Ba6InBiSb (P-6)

This crystal was modelled from Ba6GaSb2 (P-62m; itself a constructed crystal) by replacing 50% of the Sb by Bi in an ordered pattern, then replacing Ga by In.

How was it computed?
r2SCAN: meta-GGA DFT (VASP), gave the structure
HSE06: hybrid DFT (VASP), at the r2SCAN geometry
PBEsol: plane-wave DFT (VASP), relaxed for itself

Computing times, on virtual CPUs of a shared Intel Xeon server
Method | k-points | One run
r2SCAN (VASP) | 4×4×6 | not given
r2SCAN (GPAW) | 4×4×6 | 3.5 min on 8 CPUs
PBEsol (VASP) | 4×4×6 | not given
r2SCAN+D3(BJ) (VASP) | 4×4×6 | not given
TASK (VASP) | 4×4×6 | not given
HSE06 (VASP) | 4×4×6 | not given
HSE12s (VASP) | 4×4×6 | not given
One run is the wall time to compute the 9-atom cell from scratch, at fixed geometry with those k-points, plus any analysis of its bands, orbitals and charges, which differs between methods. HSE06 (VASP) takes its exact exchange from every second k-point along each axis.

HSE06 tends to make a metal's bands too wide and its moments too large, so a GGA is often nearer to measurement. The density of states is a broadened average over interpolated bands, and can be 20% or more from the value at the Fermi level itself.

What does the calculation predict?
Property | Method and value
Formation energy (eV/atom) | r2SCAN gives −0.835, PBEsol gives −0.694
Volume per atom (Å³) | r2SCAN gives 44.57, PBEsol gives 41.97
Density of states at E_F (states/eV per atom) | r2SCAN gives 0.91, HSE06 gives 0.72, PBEsol gives 0.96

It has no band gap in r2SCAN, and the states at the Fermi level are mainly Ba d. It has none in HSE06 or HSE12s either.

What is known of its stability?
At 0 K, the machine-learned potential SevenNet-0 finds no imaginary vibration in a supercell of 18 atoms.

Where are the atoms?
The crystal is hexagonal (P-6). Its primitive cell in JSON:
{"lattice_angstrom": [[9.2327, 0.0, 0.0], [-4.6163, 7.9957, 0.0], [0.0, 0.0, 5.4337]], "species": ["In", "Bi", "Sb", "Ba", "Ba", "Ba", "Ba", "Ba", "Ba"], "fractional": [[0.0, 0.0, 0.0], [0.3333, 0.6667, 0.5], [0.6667, 0.3333, 0.5], [0.4241, 0.0033, 0.0], [0.5793, 0.5759, 0.0], [0.9967, 0.4207, 0.0], [0.7453, 0.0031, 0.5], [0.2578, 0.2547, 0.5], [0.9969, 0.7422, 0.5]]}